Relaxed structures: SrHfO3/SrHf0.5Sn0.5O3 on LaScO3(001)

Each layer is strained to the substrate's lattice, and an alloy is one ordered cell. In a superlattice, the layers' middles were held while the interfaces relaxed.

A superlattice of the two layers (Hf19O72Sn5Sr24), relaxed in r2SCAN:
120
Lattice="5.733 0 0 0 5.733 0 -0.0114 0 49.0899" pbc="T T T"
O 4.08 1.211 0.267
O 4.52 4.075 0.268
O 0.377 0.073 2.04
Sr 5.708 2.72 2.047
O 2.495 2.943 2.035
Sr 2.896 5.593 2.044
O 4.126 1.252 3.791
O 4.483 4.125 3.793
Sn 0 -0.001 4.071
Hf 2.864 2.868 4.077
O 1.246 1.609 4.351
O 1.606 4.485 4.359
Sr 2.835 0.138 6.116
O 3.236 2.796 6.118
Sr 0.026 3.004 6.108
O 5.358 5.662 6.103
O 1.253 1.619 7.866
O 1.617 4.477 7.871
Hf 5.729 0 8.145
Sn 2.862 2.866 8.145
O 4.108 1.256 8.42
O 4.471 4.114 8.424
O 0.364 0.07 10.187
Sr 5.699 2.729 10.185
O 2.492 2.937 10.176
Sr 2.89 5.596 10.178
O 4.118 1.248 11.939
O 4.482 4.122 11.943
Sn 5.727 0 12.218
Hf 2.86 2.866 12.218
O 1.239 1.611 12.492
O 1.603 4.485 12.497
O 5.356 5.663 14.249
Sr 2.831 0.137 14.257
O 3.229 2.796 14.26
Sr 0.021 3.004 14.251
O 1.247 1.62 16.012
O 1.614 4.479 16.016
Hf 5.725 0 16.291
Sn 2.858 2.866 16.29
O 4.102 1.254 16.564
O 4.469 4.112 16.569
O 0.361 0.07 18.335
Sr 5.694 2.728 18.33
O 2.486 2.936 18.319
Sr 2.885 5.594 18.322
O 4.113 1.246 20.081
O 4.475 4.123 20.089
Sn 5.721 0 20.368
Hf 2.856 2.865 20.362
O 1.235 1.608 20.645
O 1.595 4.481 20.648
Sr 2.824 0.141 22.398
O 3.224 2.788 22.406
Sr 0.012 3.014 22.395
O 5.345 5.658 22.401
O 1.201 1.656 24.175
O 1.641 4.521 24.177
Hf 5.722 0.002 24.453
Hf 2.854 2.866 24.458
O 4.069 1.215 24.738
O 4.506 4.083 24.734
O 0.364 0.083 26.504
Sr 5.695 2.717 26.505
O 2.478 2.95 26.509
Sr 2.881 5.583 26.506
O 4.073 1.218 28.274
O 4.504 4.084 28.273
Hf 5.721 0.001 28.559
Hf 2.856 2.867 28.56
O 1.207 1.649 28.845
O 1.637 4.516 28.845
Sr 2.828 0.151 30.612
O 3.235 2.784 30.613
Sr 0.016 3.017 30.612
O 5.343 5.651 30.612
O 1.207 1.648 32.378
O 1.636 4.515 32.378
Hf 5.722 0 32.665
Hf 2.855 2.866 32.665
O 4.074 1.218 32.951
O 4.503 4.085 32.951
O 0.368 0.083 34.718
Sr 5.695 2.716 34.718
O 2.476 2.949 34.718
Sr 2.882 5.583 34.718
O 4.074 1.218 36.485
O 4.503 4.085 36.485
Hf 5.722 0 36.771
Hf 2.855 2.866 36.771
O 1.207 1.648 37.058
O 1.636 4.515 37.058
Sr 2.828 0.15 38.824
O 3.234 2.784 38.824
Sr 0.016 3.017 38.824
O 5.343 5.65 38.824
O 1.207 1.648 40.588
O 1.636 4.514 40.588
Hf 2.855 2.866 40.875
Hf 5.722 5.732 40.876
O 4.074 1.218 41.162
O 4.502 4.085 41.162
O 0.369 0.082 42.927
Sr 5.694 2.715 42.927
O 2.473 2.948 42.926
Sr 2.882 5.581 42.926
O 4.074 1.218 44.69
O 4.501 4.085 44.69
Hf 2.854 2.866 44.976
Hf 5.721 5.732 44.978
O 1.207 1.647 45.265
O 1.635 4.513 45.265
Sr 2.827 0.152 47.029
O 3.235 2.782 47.025
Sr 0.014 3.017 47.03
O 5.342 5.648 47.031
O 1.207 1.645 48.796
O 1.638 4.514 48.793
Hf 2.856 2.868 49.075
Hf 5.719 5.732 49.08
